Relaxed structures from a DFT study of Si(nPr)Cl3 adsorbed on Ru(0001), with a full layer of H in fcc hollows

They can include metastable forms and reference structures, such as a clean host or a free molecule. Learned potentials proposed many of the starting structures, and made any amorphous part.

A slab (C3Cl3H23Ru64Si), relaxed in r2SCAN+rVV10 with the first 32 atoms held:
94
Lattice="10.788 0 0 -5.394 9.3427 0 0 0 28" pbc="T T F"
Ru 0 1.557 5
Ru 2.697 1.557 5
Ru 5.394 1.557 5
Ru 8.091 1.557 5
Ru -1.349 3.893 5
Ru 1.349 3.893 5
Ru 4.045 3.893 5
Ru 6.743 3.893 5
Ru -2.697 6.229 5
Ru 0 6.229 5
Ru 2.697 6.229 5
Ru 5.394 6.229 5
Ru -4.045 8.564 5
Ru -1.349 8.564 5
Ru 1.349 8.564 5
Ru 4.045 8.564 5
Ru 1.349 0.779 7.126
Ru 4.045 0.779 7.126
Ru 6.743 0.779 7.126
Ru 9.44 0.779 7.126
Ru 0 3.114 7.126
Ru 2.697 3.114 7.126
Ru 5.394 3.114 7.126
Ru 8.091 3.114 7.126
Ru -1.349 5.45 7.126
Ru 1.349 5.45 7.126
Ru 4.045 5.45 7.126
Ru 6.743 5.45 7.126
Ru -2.697 7.786 7.126
Ru 0 7.786 7.126
Ru 2.697 7.786 7.126
Ru 5.394 7.786 7.126
Ru 0.005 1.555 9.233
Ru 2.702 1.554 9.233
Ru 5.399 1.554 9.234
Ru 8.097 1.554 9.232
Ru -1.343 3.891 9.23
Ru 1.353 3.89 9.232
Ru 4.051 3.89 9.233
Ru 6.747 3.89 9.232
Ru -2.692 6.226 9.233
Ru 0.005 6.226 9.233
Ru 2.702 6.226 9.232
Ru 5.4 6.226 9.232
Ru -4.04 8.561 9.231
Ru -1.343 8.562 9.231
Ru 1.353 8.561 9.23
Ru 4.051 8.562 9.232
Ru 1.357 0.774 11.337
Ru 4.052 0.774 11.338
Ru 6.751 0.772 11.336
Ru 9.447 0.775 11.338
Ru 0.007 3.111 11.337
Ru 2.706 3.11 11.337
Ru 5.4 3.111 11.335
Ru 8.1 3.111 11.336
Ru -1.34 5.444 11.338
Ru 1.356 5.445 11.338
Ru 4.053 5.443 11.338
Ru 6.75 5.445 11.34
Ru -2.689 7.783 11.338
Ru 0.008 7.783 11.337
Ru 2.702 7.783 11.336
Ru 5.403 7.783 11.334
H 0.011 0.004 12.368
H 5.405 0 12.375
H -1.339 2.33 12.374
H 1.349 2.324 12.365
H 4.05 2.319 12.367
H 6.769 2.322 12.357
H -2.691 4.664 12.377
H 0.014 4.665 12.377
H 2.707 4.672 12.37
H 5.405 4.676 12.372
H -4.029 6.998 12.369
H -1.339 7.002 12.373
H 1.36 7.001 12.375
H 4.049 7.003 12.361
H -2.689 9.338 12.378
H 2.708 9.335 12.377
H 3.978 5.64 14.391
H 5.325 7.902 14.399
H 6.407 5.627 14.743
Cl 5.687 2.613 15.107
Cl 2.403 3 15.28
C 5.804 7.612 15.338
H -3.964 8 15.325
C 4.362 5.533 15.413
C 5.784 6.099 15.51
Si 4.195 3.762 15.906
H 3.676 6.096 16.057
H 5.263 8.106 16.149
H 6.232 5.833 16.473
Cl 4.301 3.573 17.935

A slab (C3Cl3H23Ru64Si), relaxed in r2SCAN+rVV10 with the first 32 atoms held:
94
Lattice="10.788 0 0 -5.394 9.3427 0 0 0 28" pbc="T T F"
Ru 0 1.557 5
Ru 2.697 1.557 5
Ru 5.394 1.557 5
Ru 8.091 1.557 5
Ru -1.349 3.893 5
Ru 1.349 3.893 5
Ru 4.045 3.893 5
Ru 6.743 3.893 5
Ru -2.697 6.229 5
Ru 0 6.229 5
Ru 2.697 6.229 5
Ru 5.394 6.229 5
Ru -4.045 8.564 5
Ru -1.349 8.564 5
Ru 1.349 8.564 5
Ru 4.045 8.564 5
Ru 1.349 0.779 7.126
Ru 4.045 0.779 7.126
Ru 6.743 0.779 7.126
Ru 9.44 0.779 7.126
Ru 0 3.114 7.126
Ru 2.697 3.114 7.126
Ru 5.394 3.114 7.126
Ru 8.091 3.114 7.126
Ru -1.349 5.45 7.126
Ru 1.349 5.45 7.126
Ru 4.045 5.45 7.126
Ru 6.743 5.45 7.126
Ru -2.697 7.786 7.126
Ru 0 7.786 7.126
Ru 2.697 7.786 7.126
Ru 5.394 7.786 7.126
Ru 0.006 1.554 9.233
Ru 2.702 1.555 9.234
Ru 5.399 1.555 9.23
Ru 8.096 1.555 9.232
Ru -1.344 3.89 9.232
Ru 1.354 3.89 9.232
Ru 4.051 3.89 9.231
Ru 6.747 3.89 9.233
Ru -2.693 6.225 9.23
Ru 0.005 6.226 9.233
Ru 2.703 6.225 9.231
Ru 5.399 6.226 9.233
Ru -4.041 8.562 9.232
Ru -1.343 8.561 9.232
Ru 1.353 8.562 9.232
Ru 4.051 8.561 9.232
Ru 1.355 0.776 11.336
Ru 4.055 0.775 11.336
Ru 6.747 0.775 11.336
Ru 9.45 0.776 11.338
Ru 0.009 3.109 11.336
Ru 2.705 3.111 11.338
Ru 5.4 3.109 11.337
Ru 8.099 3.111 11.338
Ru -1.342 5.446 11.337
Ru 1.357 5.445 11.337
Ru 4.052 5.445 11.338
Ru 6.752 5.446 11.338
Ru -2.689 7.78 11.336
Ru 0.007 7.782 11.338
Ru 2.704 7.78 11.334
Ru 5.402 7.781 11.34
H 8.097 -0.001 12.361
H -1.344 2.327 12.37
H 1.365 2.341 12.367
H 4.051 2.327 12.375
H 6.754 2.329 12.375
H -2.685 4.663 12.377
H 0.011 4.678 12.365
H 2.705 4.667 12.378
H 5.404 4.666 12.373
H -4.035 7.006 12.377
H -1.338 7.002 12.374
H 1.35 6.995 12.367
H 4.062 6.997 12.37
H -2.671 9.327 12.357
H 0.013 9.337 12.377
H 5.395 9.331 12.372
H 9.224 0.755 14.392
H 2.536 7.806 14.401
H 5.046 7.997 14.753
Cl 1.909 0.773 15.105
Cl -0.054 3.434 15.277
H 3.191 6.459 15.336
C 3.021 7.538 15.344
C 9.506 0.477 15.415
C 4.325 8.305 15.518
Si 0.173 1.501 15.906
H 8.676 0.796 16.058
H 2.321 7.766 16.151
H 4.775 8.051 16.483
Cl 0.392 1.506 17.935

A slab (C3Cl3H23Ru64Si), relaxed in r2SCAN+rVV10 with the first 32 atoms held:
94
Lattice="10.788 0 0 -5.394 9.3427 0 0 0 28" pbc="T T F"
Ru 0 1.557 5
Ru 2.697 1.557 5
Ru 5.394 1.557 5
Ru 8.091 1.557 5
Ru -1.349 3.893 5
Ru 1.349 3.893 5
Ru 4.045 3.893 5
Ru 6.743 3.893 5
Ru -2.697 6.229 5
Ru 0 6.229 5
Ru 2.697 6.229 5
Ru 5.394 6.229 5
Ru -4.045 8.564 5
Ru -1.349 8.564 5
Ru 1.349 8.564 5
Ru 4.045 8.564 5
Ru 1.349 0.779 7.126
Ru 4.045 0.779 7.126
Ru 6.743 0.779 7.126
Ru 9.44 0.779 7.126
Ru 0 3.114 7.126
Ru 2.697 3.114 7.126
Ru 5.394 3.114 7.126
Ru 8.091 3.114 7.126
Ru -1.349 5.45 7.126
Ru 1.349 5.45 7.126
Ru 4.045 5.45 7.126
Ru 6.743 5.45 7.126
Ru -2.697 7.786 7.126
Ru 0 7.786 7.126
Ru 2.697 7.786 7.126
Ru 5.394 7.786 7.126
Ru 0.005 1.554 9.233
Ru 2.702 1.554 9.234
Ru 5.4 1.554 9.232
Ru 8.096 1.555 9.232
Ru -1.343 3.89 9.231
Ru 1.354 3.89 9.233
Ru 4.051 3.89 9.232
Ru 6.748 3.891 9.232
Ru -2.692 6.226 9.232
Ru 0.005 6.226 9.232
Ru 2.703 6.226 9.232
Ru 5.4 6.225 9.231
Ru -4.04 8.562 9.232
Ru -1.343 8.561 9.231
Ru 1.354 8.562 9.232
Ru 4.051 8.561 9.233
Ru 1.358 0.774 11.337
Ru 4.054 0.773 11.336
Ru 6.75 0.774 11.338
Ru 9.447 0.774 11.338
Ru 0.009 3.109 11.338
Ru 2.704 3.11 11.336
Ru 5.403 3.11 11.336
Ru 8.099 3.111 11.337
Ru -1.342 5.446 11.335
Ru 1.358 5.446 11.339
Ru 4.054 5.446 11.337
Ru 6.75 5.446 11.338
Ru -2.69 7.783 11.338
Ru 0.009 7.783 11.337
Ru 2.704 7.781 11.338
Ru 5.403 7.781 11.338
H -1.339 2.328 12.373
H 1.353 2.332 12.369
H 4.068 2.321 12.355
H 6.753 2.331 12.374
H -2.689 4.664 12.374
H 0.017 4.668 12.364
H 2.707 4.678 12.37
H 5.401 4.663 12.375
H -4.034 7.004 12.376
H -1.339 7.01 12.364
H 1.356 7 12.376
H 4.057 7.001 12.374
H -2.678 9.336 12.373
H 0.011 9.336 12.376
H 2.708 9.338 12.374
H 5.394 9.33 12.367
H -0.106 3.288 14.41
H -1.205 5.68 14.438
H 1.283 5.276 14.772
Cl 3.359 2.981 15.139
Cl 1.186 0.489 15.269
C 0.201 3.536 15.434
C -0.692 5.905 15.376
H -0.429 6.965 15.367
C 0.543 5.028 15.54
Si 1.564 2.39 15.92
H -0.651 3.287 16.079
H -1.402 5.739 16.19
H 1.019 5.24 16.503
Cl 1.774 2.346 17.951

A slab (C3Cl3H23Ru64Si), relaxed in rev-vdW-DF2 with the first 32 atoms held:
94
Lattice="10.8452 0 0 -5.4226 9.3922 0 0 0 28.1484" pbc="T T F"
Ru 0 1.565 5.027
Ru 2.711 1.565 5.027
Ru 5.423 1.565 5.027
Ru 8.134 1.565 5.027
Ru -1.356 3.914 5.027
Ru 1.356 3.914 5.027
Ru 4.066 3.914 5.027
Ru 6.779 3.914 5.027
Ru -2.711 6.262 5.027
Ru 0 6.262 5.027
Ru 2.711 6.262 5.027
Ru 5.423 6.262 5.027
Ru -4.066 8.609 5.027
Ru -1.356 8.609 5.027
Ru 1.356 8.609 5.027
Ru 4.066 8.609 5.027
Ru 1.356 0.783 7.164
Ru 4.066 0.783 7.164
Ru 6.779 0.783 7.164
Ru 9.49 0.783 7.164
Ru 0 3.131 7.164
Ru 2.711 3.131 7.164
Ru 5.423 3.131 7.164
Ru 8.134 3.131 7.164
Ru -1.356 5.479 7.164
Ru 1.356 5.479 7.164
Ru 4.066 5.479 7.164
Ru 6.779 5.479 7.164
Ru -2.711 7.827 7.164
Ru 0 7.827 7.164
Ru 2.711 7.827 7.164
Ru 5.423 7.827 7.164
Ru 0.005 1.563 9.282
Ru 2.716 1.563 9.281
Ru 5.428 1.563 9.282
Ru 8.139 1.563 9.28
Ru -1.35 3.911 9.279
Ru 1.36 3.911 9.28
Ru 4.072 3.91 9.281
Ru 6.783 3.911 9.28
Ru -2.706 6.259 9.281
Ru 0.005 6.259 9.282
Ru 2.716 6.259 9.28
Ru 5.428 6.259 9.28
Ru -4.061 8.607 9.279
Ru -1.351 8.607 9.28
Ru 1.36 8.607 9.279
Ru 4.072 8.607 9.28
Ru 1.363 0.779 11.396
Ru 4.073 0.779 11.396
Ru 6.786 0.778 11.395
Ru 9.496 0.779 11.397
Ru 0.007 3.128 11.396
Ru 2.719 3.126 11.395
Ru 5.428 3.128 11.394
Ru 8.141 3.127 11.395
Ru -1.348 5.474 11.397
Ru 1.362 5.475 11.397
Ru 4.074 5.473 11.396
Ru 6.786 5.475 11.398
Ru -2.704 7.825 11.396
Ru 0.007 7.825 11.396
Ru 2.716 7.825 11.395
Ru 5.431 7.824 11.392
H 0.01 0.002 12.436
H 5.432 0 12.443
H -1.347 2.343 12.442
H 1.359 2.339 12.437
H 4.072 2.335 12.437
H 6.798 2.337 12.43
H -2.706 4.69 12.444
H 0.012 4.691 12.444
H 2.721 4.695 12.439
H 5.432 4.7 12.44
H -4.053 7.035 12.437
H -1.347 7.04 12.441
H 1.366 7.039 12.442
H 4.071 7.04 12.431
H -2.704 9.388 12.445
H 2.722 9.386 12.444
H 4.038 5.694 14.478
H 5.397 7.978 14.49
H 6.467 5.699 14.921
Cl 5.689 2.649 15.236
Cl 2.391 3.078 15.428
C 4.39 5.609 15.522
C 5.829 7.701 15.464
H -3.99 8.097 15.5
C 5.809 6.185 15.661
Si 4.207 3.834 16.039
H 3.673 6.181 16.14
H 5.241 8.209 16.244
H 6.225 5.938 16.652
Cl 4.323 3.661 18.084

A slab (C3Cl3H23Ru64Si), relaxed in vdW-DF2 with the first 32 atoms held:
94
Lattice="11.1785 0 0 -5.5893 9.6809 0 0 0 29.0136" pbc="T T F"
Ru 0 1.613 5.181
Ru 2.795 1.613 5.181
Ru 5.589 1.613 5.181
Ru 8.384 1.613 5.181
Ru -1.398 4.034 5.181
Ru 1.398 4.034 5.181
Ru 4.191 4.034 5.181
Ru 6.987 4.034 5.181
Ru -2.795 6.455 5.181
Ru 0 6.455 5.181
Ru 2.795 6.455 5.181
Ru 5.589 6.455 5.181
Ru -4.191 8.874 5.181
Ru -1.398 8.874 5.181
Ru 1.398 8.874 5.181
Ru 4.191 8.874 5.181
Ru 1.398 0.807 7.384
Ru 4.191 0.807 7.384
Ru 6.987 0.807 7.384
Ru 9.782 0.807 7.384
Ru 0 3.227 7.384
Ru 2.795 3.227 7.384
Ru 5.589 3.227 7.384
Ru 8.384 3.227 7.384
Ru -1.398 5.647 7.384
Ru 1.398 5.647 7.384
Ru 4.191 5.647 7.384
Ru 6.987 5.647 7.384
Ru -2.795 8.068 7.384
Ru 0 8.068 7.384
Ru 2.795 8.068 7.384
Ru 5.589 8.068 7.384
Ru 0.006 1.611 9.567
Ru 2.8 1.61 9.567
Ru 5.595 1.61 9.567
Ru 8.39 1.611 9.566
Ru -1.391 4.031 9.565
Ru 1.403 4.031 9.566
Ru 4.198 4.03 9.566
Ru 6.992 4.031 9.565
Ru -2.789 6.451 9.567
Ru 0.005 6.451 9.567
Ru 2.799 6.451 9.565
Ru 5.596 6.451 9.564
Ru -4.185 8.871 9.565
Ru -1.392 8.871 9.565
Ru 1.403 8.871 9.564
Ru 4.197 8.872 9.566
Ru 1.405 0.803 11.748
Ru 4.198 0.803 11.748
Ru 6.994 0.802 11.746
Ru 9.787 0.804 11.748
Ru 0.006 3.224 11.748
Ru 2.802 3.223 11.745
Ru 5.594 3.224 11.742
Ru 8.391 3.224 11.746
Ru -1.391 5.642 11.748
Ru 1.404 5.643 11.748
Ru 4.199 5.642 11.745
Ru 6.994 5.644 11.748
Ru -2.788 8.065 11.748
Ru 0.007 8.066 11.748
Ru 2.799 8.066 11.746
Ru 5.597 8.065 11.742
H 0.007 0.001 12.766
H 5.596 0.001 12.771
H -1.391 2.417 12.771
H 1.398 2.413 12.766
H 4.195 2.41 12.763
H 7.003 2.41 12.757
H -2.793 4.837 12.773
H 0.009 4.837 12.773
H 2.804 4.844 12.767
H 5.595 4.848 12.767
H -4.182 7.253 12.768
H -1.391 7.258 12.769
H 1.405 7.257 12.771
H 4.194 7.256 12.759
H -2.79 9.678 12.774
H 2.802 9.676 12.773
H 4.197 5.922 14.976
H 5.522 8.238 14.986
H 6.626 5.991 15.469
Cl 5.913 2.879 15.679
Cl 2.568 3.24 15.86
C 4.53 5.832 16.016
C 5.924 7.984 15.97
H -4.246 8.399 16.038
C 5.94 6.457 16.184
Si 4.385 4.029 16.506
H 3.797 6.373 16.627
H 5.303 8.477 16.723
H 6.332 6.236 17.182
Cl 4.491 3.822 18.57
